Relaxed crystal structures

Hf(TeO3)2 (Pa-3), relaxed in r2SCAN+rVV10:
{"group": "Pa-3", "cell": {"a": 8.743}, "sites": [["Hf", "4a", 0, 0, 0], ["Te", "8c", 0.2593, 0.2593, 0.2593], ["O", "24d", 0.3618, 0.428, 0.1779]]}

Th(TeO3)2 (P21/c), relaxed in r2SCAN+rVV10:
{"group": "P2_1/n", "cell": {"a": 7.189, "b": 11.227, "c": 7.417, "beta": 108.13}, "sites": [["Th", "4e", 0.2406, 0.0929, -0.0101], ["Te", "4e", 0.7602, 0.0722, 0.5331], ["Te", "4e", 0.761, 0.2242, 0.0566], ["O", "4e", 0.0262, 0.0966, 0.6746], ["O", "4e", 0.6733, 0.9759, 0.7], ["O", "4e", 0.6704, 0.2171, 0.6014], ["O", "4e", 0.591, 0.0999, 0.0811], ["O", "4e", 0.9307, 0.0985, 1.0417], ["O", "4e", 0.8577, 0.2535, 0.3169]]}

Ba2WO4(O2) (P21/c), relaxed in r2SCAN+rVV10:
{"group": "P2_1/c", "cell": {"a": 10.678, "b": 8.048, "c": 7.837, "beta": 107.65}, "sites": [["Ba", "4e", 0.1332, 0.1325, 0.441], ["Ba", "4e", 0.518, 0.6244, 0.2339], ["W", "4e", 0.189, 0.5937, 0.4645], ["O", "4e", 0.1992, 0.4537, 0.6446], ["O", "4e", 0.1062, 0.4785, 0.2691], ["O", "4e", 0.3545, 0.6499, 0.4826], ["O", "4e", 0.0951, 0.773, 0.4765], ["O", "4e", 0.3909, 0.3657, 0.0364], ["O", "4e", 0.3425, 0.398, 0.1921]]}

Sr2WO4(O2) (P21/c), relaxed in r2SCAN+rVV10:
{"group": "P2_1/c", "cell": {"a": 10.442, "b": 7.487, "c": 7.696, "beta": 109.17}, "sites": [["Sr", "4e", 0.1394, 0.1196, 0.4667], ["Sr", "4e", 0.5299, 0.6328, 0.217], ["W", "4e", 0.1838, 0.5873, 0.4867], ["O", "4e", 0.1935, 0.4323, 0.6672], ["O", "4e", 0.0988, 0.4661, 0.2825], ["O", "4e", 0.3547, 0.6446, 0.5154], ["O", "4e", 0.0909, 0.7815, 0.5037], ["O", "4e", 0.3916, 0.3634, 0.0451], ["O", "4e", 0.3516, 0.4243, 0.2046]]}

Ba2WO4(O2) (P21/c), relaxed in r2SCAN+rVV10:
{"group": "P2_1/n", "cell": {"a": 6.298, "b": 7.813, "c": 11.633, "beta": 88.62}, "sites": [["Ba", "4e", 0.2352, 0.678, 0.4678], ["Ba", "4e", 0.2939, 0.0695, 0.6895], ["W", "4e", 0.2511, 0.2077, 0.384], ["O", "4e", 0.2937, 1.0142, 0.4618], ["O", "4e", 0.2117, 0.3393, 0.5152], ["O", "4e", 0.9648, 0.1904, 0.3515], ["O", "4e", 0.5308, 0.2727, 0.3524], ["O", "4e", 0.1842, 0.5137, 0.2631], ["O", "4e", 0.2272, 0.3407, 0.2224]]}

BaV2O6 (Ccce), relaxed in r2SCAN+rVV10:
{"group": "Ccce", "origin": 1, "cell": {"a": 5.443, "b": 13.761, "c": 6.997}, "sites": [["Ba", "4a", 0, 0, 0], ["V", "8f", 0, 0.3245, 0], ["O", "16i", 0.6034, 0.1023, 0.1682], ["O", "8h", 0.25, 0.25, 0.0784]]}

BaAs2O6 (C2), relaxed in r2SCAN+rVV10:
{"group": "C2", "cell": {"a": 12.006, "b": 8.205, "c": 7.978, "beta": 92.12}, "sites": [["Ba", "2a", 0, 0, 0], ["Ba", "4c", 0.1584, 0.9729, 0.4969], ["As", "4c", 0.0671, 0.3366, 0.7235], ["As", "4c", 0.0931, 0.6507, 0.2427], ["As", "4c", 0.2467, 0.2573, 0.0647], ["O", "4c", 0.0037, 0.7856, 0.7132], ["O", "4c", 0.0153, 0.1528, 0.6874], ["O", "4c", 0.0454, 0.4534, 0.2035], ["O", "4c", 0.1289, 0.4337, 0.5755], ["O", "4c", 0.1297, 0.7022, 0.0374], ["O", "4c", 0.1385, 0.3063, 0.9175], ["O", "4c", 0.1987, 0.1005, 0.1672], ["O", "4c", 0.2054, 0.6778, 0.3639], ["O", "4c", 0.213, 0.9241, 0.8374]]}

RaAs2O6 (C2), relaxed in r2SCAN+rVV10:
{"group": "C2", "cell": {"a": 12.158, "b": 8.327, "c": 8.118, "beta": 92.21}, "sites": [["Ra", "2a", 0, 0, 0], ["Ra", "4c", 0.1585, 0.9682, 0.4986], ["As", "4c", 0.0668, 0.3362, 0.7267], ["As", "4c", 0.0912, 0.6461, 0.2377], ["As", "4c", 0.2475, 0.2559, 0.0612], ["O", "4c", 0.0049, 0.778, 0.7185], ["O", "4c", 0.0141, 0.1566, 0.6883], ["O", "4c", 0.0434, 0.4517, 0.1983], ["O", "4c", 0.1283, 0.4313, 0.5816], ["O", "4c", 0.1303, 0.6977, 0.0377], ["O", "4c", 0.1406, 0.3021, 0.9147], ["O", "4c", 0.2006, 0.104, 0.1663], ["O", "4c", 0.2012, 0.669, 0.3596], ["O", "4c", 0.2131, 0.9216, 0.8447]]}

Hf(TeO3)2 (P21/c), relaxed in r2SCAN+rVV10:
{"group": "P2_1/n", "cell": {"a": 5.574, "b": 8.894, "c": 6.515, "beta": 93.23}, "sites": [["Hf", "2a", 0, 0, 0], ["Te", "4e", 0.4599, 0.2679, 0.0074], ["O", "4e", 0.2297, 0.1585, 0.1462], ["O", "4e", 0.711, 0.133, 0.0528], ["O", "4e", 0.5564, 0.3986, 0.2221]]}

Hf(TeO3)2 (P21/c), relaxed in r2SCAN+rVV10:
{"group": "P2_1/n", "cell": {"a": 6.693, "b": 10.544, "c": 7.249, "beta": 108.02}, "sites": [["Hf", "4e", 0.2464, 0.0842, 0.9993], ["Te", "4e", 0.7729, 0.08, 0.5495], ["Te", "4e", 0.7716, 0.2293, 0.0792], ["O", "4e", 0.056, 0.1072, 0.7053], ["O", "4e", 0.6608, 0.9887, 0.719], ["O", "4e", 0.6851, 0.2374, 0.6163], ["O", "4e", 0.5913, 0.0916, 0.0985], ["O", "4e", 0.9394, 0.0885, 0.0552], ["O", "4e", 0.8771, 0.2527, 0.3508]]}

Hf(TeO3)2 (R-3), relaxed in r2SCAN+rVV10:
{"group": "R-3", "cell": {"a": 5.415, "c": 19.271}, "sites": [["Hf", "3a", 0, 0, 0], ["Te", "6c", 0, 0, 0.2273], ["O", "18f", 0.2744, 0.3358, 0.9373]]}

Th(TeO3)2 (Pbcn), relaxed in r2SCAN+rVV10:
{"group": "Pbcn", "cell": {"a": 17.182, "b": 5.343, "c": 5.685}, "sites": [["Th", "4c", 0, 0.2358, 0.25], ["Te", "8d", 0.1586, 0.7393, 0.2012], ["O", "8d", 0.0644, 0.5878, 0.0958], ["O", "8d", 0.0841, 0.925, 0.4357], ["O", "8d", 0.1976, 0.4806, 0.3962]]}

Th(TeO3)2 (P21/c), relaxed in r2SCAN+rVV10:
{"group": "P2_1/n", "cell": {"a": 11.131, "b": 4.698, "c": 5.315, "beta": 88.96}, "sites": [["Th", "2a", 0, 0, 0], ["Te", "4e", 0.3344, 1.0163, 1.0029], ["O", "4e", 0.1919, 0.1634, 0.8646], ["O", "4e", 0.45, 0.1107, 0.7484], ["O", "4e", 0.3697, 0.3473, 0.1943]]}
